Relaxed structures: amorphous Ge52Zn30Hf18 oxide

A learned potential made each cell by melting and quenching, and DFT then relaxed it at 0 K.

A cell of the glass, with its volume free (Ge19Hf7O63Zn11), relaxed in r2SCAN+rVV10:
100
Lattice="10.6935 0 0 0 10.6935 0 0 0 10.6935" pbc="T T T"
O 10.129 9.488 0.335
O 4.643 10.441 0.343
O 8.803 5.51 0.448
O 8.074 0.666 0.577
O 1.071 1.171 0.56
Ge 8.338 9.486 0.573
Ge 10.492 5.008 0.764
O 0.412 6.66 0.772
O 7.704 7.842 0.785
O 3.788 2.051 1.127
O 6.24 5.156 1.128
O 8.416 3.328 1.313
O 1.821 9.001 1.311
O 3.879 6.931 1.604
Hf 2.003 2.584 1.84
Ge 8.288 1.786 2
O 0.503 4.013 2.044
Zn 3.9 0.104 2.09
Hf 0.194 10.429 2.115
Zn 4.719 4.677 2.186
Hf 7.538 6.301 2.183
O 8.672 9.822 2.383
Ge 2.81 8.059 2.453
O 3.024 4.111 2.622
O 6.7 1.843 2.716
O 9.827 1.412 2.762
O 1.721 0.932 2.981
O 9.065 5.532 3.169
O 3.344 9.445 3.355
O 0.154 9.051 3.485
Zn 1.663 5.025 3.642
O 1.862 7.002 3.578
O 4.172 1.268 3.726
O 5.844 5.463 3.657
O 7.39 7.593 3.671
O 6.167 9.994 3.664
Ge 7.749 9.244 3.794
Ge 5.853 0.991 3.981
Zn 10.619 2.359 4.476
O 8.459 3.141 4.649
Ge 9.247 4.768 4.697
Ge 0.893 8.077 4.689
O 0.249 4.291 4.809
Hf 2.517 0.386 4.935
O 0.407 0.623 5.126
Ge 4.992 6.025 5.071
O 4.657 7.746 5.073
O 2.311 2.491 5.212
O 3.413 5.154 5.179
O 8.564 9.788 5.223
O 6.463 1.535 5.524
O 10.534 7.038 5.602
O 1.975 9.029 5.619
O 4.347 10.542 5.873
O 8.419 5.636 6.028
Ge 8.025 2.202 6.182
Ge 3.017 3.725 6.192
Ge 4.888 8.921 6.362
O 9.788 2.261 6.63
O 5.671 5.783 6.676
Ge 0.171 0.745 6.924
Zn 5.006 1.304 7.004
O 6.506 9.089 7.015
Ge 8.271 9.568 6.974
O 1.963 0.445 7.058
O 4.394 3.102 7.116
O 7.168 3.346 7.213
Ge 7.177 5.085 7.18
Ge 9.998 6.901 7.301
O 7.864 0.694 7.394
O 10.006 9.954 7.409
O 2.152 4.33 7.61
Zn 2.023 9.123 7.584
O 8.537 7.833 7.69
O 3.914 8.622 7.784
O 10.171 5.32 7.989
O 0.61 7.664 8.299
O 0.284 1.545 8.642
Zn 10.177 3.394 8.596
O 5.409 0.601 8.785
Zn 3.602 3.78 8.838
Zn 1.351 5.603 8.825
O 7.273 5.529 8.878
Hf 7.395 1.071 9.334
O 3.106 1.852 9.35
O 8.478 2.756 9.373
Zn 7.248 7.505 9.403
Zn 4.765 9.353 9.38
O 1.893 9.872 9.468
Ge 1.597 0.899 9.583
O 7.645 9.644 9.585
O 2.547 7.001 9.779
O 5.352 7.574 9.944
O 0.619 4.196 10.097
Ge 4.578 1.401 10.347
O 6.053 2.462 10.283
O 4.154 4.809 10.295
Hf 0.931 8.189 10.336
Hf 7.386 4.12 10.47
Ge 4.076 6.533 10.506

A cell of the glass, with its volume free (Ge19Hf6O61Zn11), relaxed in r2SCAN+rVV10:
97
Lattice="10.7752 0 0 0 10.7752 0 0 0 10.7752" pbc="T T T"
O 6.025 6.015 0.005
O 5.697 0.666 0.317
O 3.098 5.036 0.289
O 8.319 1.43 0.425
Ge 4.334 6.301 0.477
O 0.958 8.698 0.483
Ge 1.336 1.151 0.622
Ge 4.205 10.541 0.652
O 8.291 6.002 0.823
Ge 10.262 7.844 0.884
O 1.428 2.847 1.052
O 6.855 3.65 1.058
O 10.735 0.396 1.338
O 2.821 0.536 1.344
Ge 3.054 3.484 1.274
O 0.02 6.248 1.415
O 7.882 9.955 1.564
Ge 6.822 5.32 1.655
O 3.369 7.273 1.689
Zn 5.963 2.095 1.789
Zn 1.796 6.058 1.832
O 4.726 9.45 1.854
O 5.1 5.524 2.22
Hf 9.095 0.984 2.306
O 6.725 7.509 2.307
O 4.303 2.893 2.426
O 9.603 8.239 2.464
O 9.528 2.924 2.608
O 2.458 4.552 2.807
Zn 9.38 6.253 3.01
Hf 4.867 7.87 3.039
Ge 7.898 8.75 3.008
O 7.126 1.405 3.197
O 7.647 5.128 3.323
Hf 4.108 4.387 3.914
O 8.721 10.3 3.92
O 6.408 9.337 4.032
O 0.011 1.522 4.213
Ge 10.121 3.236 4.239
O 10.393 5.093 4.178
O 8.388 7.582 4.435
Ge 6.983 0.219 4.5
O 2.621 0.417 4.529
O 4.497 6.255 4.495
O 3.851 8.73 4.657
O 5.811 3.57 4.888
Ge 7.393 4.298 4.856
O 5.235 0.671 5.083
O 8.643 3.171 5.243
Zn 9.745 8.81 5.179
Ge 1.072 0.656 5.294
Ge 3.902 10.322 5.352
O 3.295 3.295 5.501
O 0.408 7.314 5.502
O 0.364 3.612 5.818
Ge 0.199 5.595 5.837
O 0.404 9.939 5.808
Zn 4.189 7.258 6.028
O 7.581 0.74 6.123
Zn 7.379 7.467 6.089
Zn 4.986 2.292 6.161
O 7.429 5.4 6.279
O 1.936 5.322 6.491
Ge 1.909 3.28 6.599
Zn 1.363 8.443 6.704
O 1.57 1.491 6.816
O 8.523 8.915 6.839
O 5.753 7.888 6.989
O 3.783 10.069 7.11
O 9.998 5.569 7.301
Ge 7.852 10.391 7.433
O 3.012 7.501 7.539
Ge 8.396 5.097 7.816
O 4.274 2.072 7.939
Ge 2.543 5.797 8.139
Zn 2.828 0.577 8.328
O 2.035 3.677 8.367
O 4.161 5.026 8.419
O 1.15 9.325 8.401
O 6.375 10.41 8.45
O 8.215 3.601 8.629
Hf 5.078 8.805 8.553
O 7.766 6.49 8.663
O 8.835 0.111 8.848
Zn 10.679 10.656 8.917
Ge 3.742 3.377 8.988
O 1.461 6.444 9.338
O 1.339 0.938 9.644
Hf 2.112 8.293 9.766
O 3.647 9.947 9.797
O 4.044 7.445 9.878
O 6.55 8.554 10.062
Ge 7.595 7.091 10.305
Zn 8.033 3.187 10.426
O 9.077 8.219 10.404
Hf 7.444 10.507 10.497
O 3.874 2.68 10.56

A cell of the glass, with its volume free (Ge19Hf7O63Zn11), relaxed in r2SCAN+rVV10:
100
Lattice="10.8931 0 0 0 10.8931 0 0 0 10.8931" pbc="T T T"
O 8.27 6.012 0.006
O 6.399 4.093 0.058
Ge 5.762 2.472 0.192
O 0.881 5.838 0.204
O 0.123 8.061 0.31
O 2.683 0.537 0.827
O 7.09 1.597 0.891
Ge 1.735 7.412 0.867
Ge 2.712 2.259 1.18
O 10.634 3.137 1.224
O 5.932 7.306 1.15
O 9.05 10.423 1.248
Ge 7.385 10.8 1.182
O 4.483 2.591 1.427
Hf 6.85 5.549 1.511
O 4.495 9.242 1.582
Hf 10.814 9.778 1.567
O 2.631 6.394 1.987
O 1.888 9.043 2.015
Ge 3.175 10.284 2.125
O 8.417 4.607 2.469
O 2.366 2.983 2.714
Ge 9.668 3.371 2.663
O 6.776 10.181 2.673
O 5.468 4.771 2.838
O 10.458 8.138 2.829
Hf 5.939 8.437 2.896
O 0.321 0.151 3.074
O 8.991 1.846 3.16
O 7.295 6.833 3.229
O 3.626 0.367 3.428
Hf 4.31 3.294 3.668
Ge 2.858 6.551 3.687
O 10.528 4.353 3.863
O 4.388 7.427 4.005
Ge 9.872 0.618 4.093
O 3.001 4.951 4.346
O 8.975 10.002 4.317
Hf 8.63 5.624 4.368
O 5.488 1.931 4.483
Zn 1.298 3.616 4.485
Ge 0.073 7.96 4.458
Zn 5.601 5.912 4.577
O 1.668 7.242 4.729
O 6.143 9.052 4.952
O 2.9 2.674 5.228
O 8.049 3.978 5.218
Zn 3.256 0.77 5.31
O 9.881 6.865 5.31
O 10.465 1.494 5.48
Ge 7.637 9.871 5.465
O 5.202 4.326 5.627
O 2.846 9.79 5.626
O 0.177 9.22 5.671
O 7.543 0.664 5.798
O 7.127 6.184 5.812
Zn 4.306 8.681 5.788
Ge 6.14 1.653 6.069
Zn 3.35 4.152 6.369
Ge 6.971 4.423 6.625
O 0.723 3.627 6.703
O 8.126 8.857 6.815
Ge 1.455 9.848 6.769
O 4.702 0.892 6.925
Ge 0.428 1.909 6.95
O 1.778 0.75 6.998
O 4.772 7.296 6.972
Zn 6.765 7.497 7.2
O 6.694 2.761 7.264
Zn 9.89 8.255 7.323
Zn 10.253 4.622 7.649
O 8.378 4.848 7.793
O 2.953 5.383 7.77
Zn 1.746 6.862 7.9
O 10.766 10.02 7.864
O 2.101 8.725 7.983
O 5.948 5.093 8.106
O 10.767 6.641 8.132
Ge 4.526 6.087 8.237
O 6.582 10.514 8.155
O 10.57 1.8 8.54
Ge 5.097 0.373 8.612
O 6.405 8.065 9.065
Ge 10.301 0.166 9.197
Ge 7.601 9.466 9.248
O 8.996 8.296 9.304
O 4.111 10.067 9.433
Zn 7.44 4.896 9.454
O 8.628 0.054 9.551
O 5.041 1.83 9.636
O 10.309 4.504 9.656
Zn 2.143 9.8 9.721
O 4.48 6.457 9.906
Hf 9.966 6.682 10.079
Hf 4.927 8.318 10.529
O 0.524 10.627 10.506
O 2.782 8.147 10.575
O 2.047 3.133 10.682
O 6.643 9.78 10.817
Ge 0.572 4.08 10.883

A cell of the glass, with its volume free (Ge19Hf7O63Zn11), relaxed in r2SCAN+rVV10:
100
Lattice="10.8544 0 0 0 10.8544 0 0 0 10.8544" pbc="T T T"
O 8.885 7.412 0.038
O 10.193 10.508 0.066
O 6.985 0.746 0.17
O 7.664 3.628 0.155
Hf 10.5 8.521 0.227
O 2.493 0.171 0.342
Zn 9.382 5.533 0.293
Hf 0.67 1.233 0.363
Ge 8.22 1.895 0.551
Ge 4.057 4.384 0.598
O 3.821 8.791 0.822
O 2.78 5.639 0.947
Zn 1.229 4.324 1.006
O 5.592 5.182 0.969
Zn 7.072 7.531 1.107
O 1.486 8.367 1.085
O 9.829 2.043 1.297
O 0.008 5.643 1.626
O 4.105 3.089 1.822
Ge 6.914 4.294 1.756
Ge 2.615 9.748 1.814
O 1.519 2.482 1.899
O 8.065 5.645 1.919
O 7.295 2.532 2.214
O 0.861 10.624 2.191
Zn 1.551 6.895 2.399
O 10.059 8.225 2.36
O 7.046 8.364 2.736
O 3.337 0.288 2.794
Ge 3.104 2.102 2.899
O 8.893 10.671 2.954
Zn 10.729 2.633 3.094
Ge 10.41 9.799 3.082
O 6.254 0.286 3.346
O 2.68 8.506 3.276
Hf 9.584 6.075 3.364
O 6.239 4.178 3.503
Ge 7.436 9.814 3.531
Ge 6.375 2.104 3.718
O 9.723 4.166 3.773
O 4.985 6.803 3.755
O 0.608 6.656 4.074
O 4.626 2.016 4.161
Zn 4.523 0.027 4.328
O 2.053 2.397 4.333
O 3.612 4.547 4.468
Ge 5.21 5.231 4.51
Ge 3.825 7.924 4.477
O 10.263 1.744 4.738
O 0.054 9.749 4.757
O 8.555 6.413 5.013
O 7.382 2.131 5.146
Zn 9.057 3.204 5.339
O 4.579 9.274 5.286
O 7.526 9.617 5.277
Ge 2.552 3.618 5.499
Ge 10.809 0.392 5.664
O 1.208 4.702 5.735
Ge 1.332 6.458 5.674
O 3.011 6.978 5.701
O 5.953 5.222 6.046
Zn 7.615 0.516 6.194
O 1.497 0.466 6.488
Zn 6.055 9.138 6.597
Hf 7.736 5.932 6.702
O 0.546 7.601 6.724
O 9.515 0.327 6.888
O 3.046 2.863 7.018
O 8.501 4.044 7.008
O 6.18 0.032 7.413
O 6.426 7.476 7.53
O 0.421 2.795 7.613
Ge 1.766 1.599 7.807
O 9.067 6.784 8.053
O 0.843 5.492 8.167
Ge 10.822 7.12 8.318
Zn 4.486 2.712 8.493
O 3.283 1.075 8.638
O 6.682 5.15 8.699
O 6.323 2.169 8.777
Hf 7.857 3.516 8.869
Ge 0.3 4.014 8.874
O 10.31 8.864 8.918
Hf 9.753 10.818 8.868
Ge 5.706 6.61 8.97
O 7.9 10.055 9.11
Ge 6.49 0.347 9.233
O 0.792 0.79 9.175
O 4.02 6.495 9.206
Zn 8.038 8.115 9.151
O 2.626 9.077 9.153
O 8.925 1.796 9.555
O 9.586 4.478 9.554
Ge 3.397 10.516 9.722
O 3.829 3.765 9.895
O 5.097 10.349 9.87
O 0.78 7.134 9.985
O 6.392 7.612 10.204
O 0.993 3.201 10.303
Hf 2.827 7.549 10.428

A cell of the glass, with its volume free (Ge20Hf6O63Zn11), relaxed in r2SCAN+rVV10:
100
Lattice="10.7942 0 0 0 10.7942 0 0 0 10.7942" pbc="T T T"
O 8.163 2.592 0.043
Ge 1.522 2.801 0.012
Zn 0.014 5.478 0.163
O 1.883 5.88 0.225
Ge 7.726 5.954 0.241
Ge 5.386 7.976 0.448
O 4.461 6.553 0.7
O 10.082 8.734 0.68
O 7.128 7.575 0.833
Zn 8.316 9.373 1.064
O 4.182 1.377 1.195
O 4.745 4.104 1.15
Hf 6.494 3.011 1.326
O 1.75 10.206 1.257
O 4.907 9.312 1.415
O 7.673 4.731 1.485
Zn 9.488 3.52 1.569
O 6.783 0.845 1.701
O 1.896 2.923 1.69
Zn 2.763 6.449 1.921
Ge 5.164 0.14 1.954
O 9.54 0.137 2.051
O 10.333 5.282 2.108
Hf 0.276 9.482 2.272
Hf 3.585 3.278 2.65
O 1.25 7.558 2.624
O 8.292 2.546 2.759
Ge 8.147 0.713 2.955
O 7.553 9.594 2.951
O 5.626 2.828 3.166
O 3.007 5.086 3.272
Ge 10.76 6.494 3.262
O 9.693 7.975 3.386
O 5.158 10.748 3.671
O 7.299 6.752 4.024
Ge 8.048 8.298 4.02
O 3.186 1.997 4.174
O 0.255 10.448 4.178
Zn 7.061 2.93 4.503
O 8.053 0.999 4.755
Ge 4.467 1.053 4.82
O 0.159 5.799 4.848
O 2.52 9.009 4.815
O 4.856 7.41 5.114
Zn 10.087 1.06 5.211
Zn 2.974 5.206 5.158
O 10.686 2.843 5.523
Hf 6.21 5.923 5.503
O 7.65 4.39 5.561
O 4.774 4.515 5.567
Ge 1.131 9.771 5.565
Zn 9.541 4.546 5.733
O 8.093 8.932 5.684
O 5.552 2.064 5.874
Ge 3.566 8.157 5.965
O 4.132 10.622 5.993
O 2.515 6.703 6.266
O 0.195 8.527 6.333
O 2.679 3.515 6.463
O 1.423 0.298 6.679
Zn 7.701 0.57 6.699
Ge 4.431 3.187 6.83
Hf 0.576 6.641 6.824
Ge 0.991 3.123 6.888
O 9.328 6.45 6.898
O 9.633 0.252 6.984
Ge 8.194 7.718 6.98
O 6.674 6.896 7.144
O 0.352 4.683 7.317
O 3.653 8.859 7.606
O 6.186 10.36 7.723
Ge 4.298 10.555 7.741
O 4.076 1.631 8.03
Ge 0.209 0.432 8.131
O 5.169 4.094 8.132
O 7.795 1.895 8.232
O 0.751 2.151 8.302
O 8.418 8.659 8.499
Zn 6.861 3.44 8.841
O 0.776 7.135 8.83
O 3.536 6.139 8.863
Ge 6.893 9.438 9.041
O 1.044 9.855 9.025
O 5.671 8.336 9.547
O 4.01 10.62 9.63
O 10.021 0.582 9.702
Ge 2.31 7.003 9.7
Zn 10.125 8.163 9.68
Ge 8.463 1.276 9.758
O 3.052 3.382 9.944
O 6.583 5.21 9.889
Ge 3.997 1.705 9.957
Hf 4.529 4.882 10.033
O 2.161 1.208 10.244
O 5.626 2.446 10.193
O 9.228 6.297 10.236
Ge 2.209 10.125 10.348
O 7.521 10.508 10.29
O 2.84 8.449 10.491
O 10.731 3.497 10.715

A cell of the glass, with its volume free (Ge19Hf7O63Zn11), relaxed in r2SCAN+rVV10:
100
Lattice="10.7798 0 0 0 10.7798 0 0 0 10.7798" pbc="T T T"
Hf 4.079 2.431 0.017
Hf 7.787 1.599 0.406
O 7.686 5.102 0.47
Zn 0.207 2.547 0.595
O 2.2 9.14 0.6
O 4.107 0.523 0.716
O 6.841 10.423 0.67
Ge 3.867 9.636 0.865
Ge 0.77 10.197 0.892
O 10.678 4.557 1.014
Zn 9.551 7.669 1.346
Zn 1.682 7.391 1.648
O 7.6 7.747 1.56
O 2.516 5.428 1.653
O 9.112 1.127 1.879
O 6.73 2.482 1.922
O 5.49 5.705 1.859
Ge 7.158 6.071 1.876
O 10.367 9.5 2.095
O 1.637 0.33 2.198
O 3.623 2.77 2.216
O 4.752 8.917 2.263
Zn 6.724 9.345 2.311
O 0.033 6.766 2.514
O 0.756 2.784 2.677
Hf 0.745 4.925 2.764
Ge 2.244 1.883 2.889
Hf 4.123 4.794 2.968
Ge 9.411 10.721 3.069
O 2.253 8.563 3.24
O 7.962 5.698 3.39
Ge 6.307 2.37 3.584
Ge 3.872 8.161 3.666
O 8.025 9.835 3.655
O 5.721 0.709 3.86
O 4.035 6.51 3.971
O 5.36 3.714 4.134
O 2.331 4.469 4.139
Zn 1.46 10.142 4.105
O 10.193 4.603 4.268
O 10.244 0.72 4.436
O 2.542 1.078 4.434
O 7.714 2.426 4.747
Zn 9.808 2.729 4.713
Ge 9.094 5.984 4.704
O 4.7 9.092 4.917
Zn 4.235 0.489 5.104
Zn 6.997 10.618 5.116
O 9.866 7.494 5.157
O 6.323 6.763 5.494
O 1.734 6.769 5.701
Ge 2.207 5.076 5.807
O 0.839 9.432 5.79
O 8.543 5.279 6.205
Ge 5.537 8.095 6.196
Zn 10.204 0.076 6.332
O 5.748 1.442 6.446
O 3.885 5.035 6.375
Ge 0.424 7.734 6.425
Zn 6.59 5.19 6.48
Ge 7.54 2.287 6.588
O 0.97 4.155 6.584
O 6.765 9.304 6.558
O 8.132 0.549 6.683
O 9.314 2.769 6.72
O 3.697 10.667 6.934
O 4.249 7.825 7.357
O 6.678 3.518 7.537
Hf 10.028 4.541 7.534
Zn 1.99 10.055 7.452
O 10.418 6.637 7.743
O 9.507 9.467 7.749
Ge 4.8 0.907 7.842
Ge 4.076 6.113 7.781
O 0.54 0.553 7.927
Ge 7.793 9.968 7.964
O 1.236 8.357 8.058
O 5.697 5.782 8.353
O 2.652 5.705 8.602
O 6.067 10.75 8.731
O 3.863 1.865 8.884
O 8.448 4.74 8.923
O 7.382 8.623 9.14
Ge 10.255 10.613 9.139
O 0.222 4.528 9.347
Ge 0.231 7.463 9.345
O 8.566 0.397 9.401
Hf 6.489 4.372 9.543
Ge 6.242 9.511 10.074
O 6.227 2.488 10.168
O 10.639 9.145 10.211
Hf 2.153 4.92 10.344
O 4.364 4.394 10.374
Ge 9.47 4.839 10.449
O 9.634 6.731 10.371
O 4.703 8.755 10.36
O 1.415 6.843 10.525
O 0.298 0.72 10.601
O 9.127 2.953 10.654
O 2.118 2.935 10.766
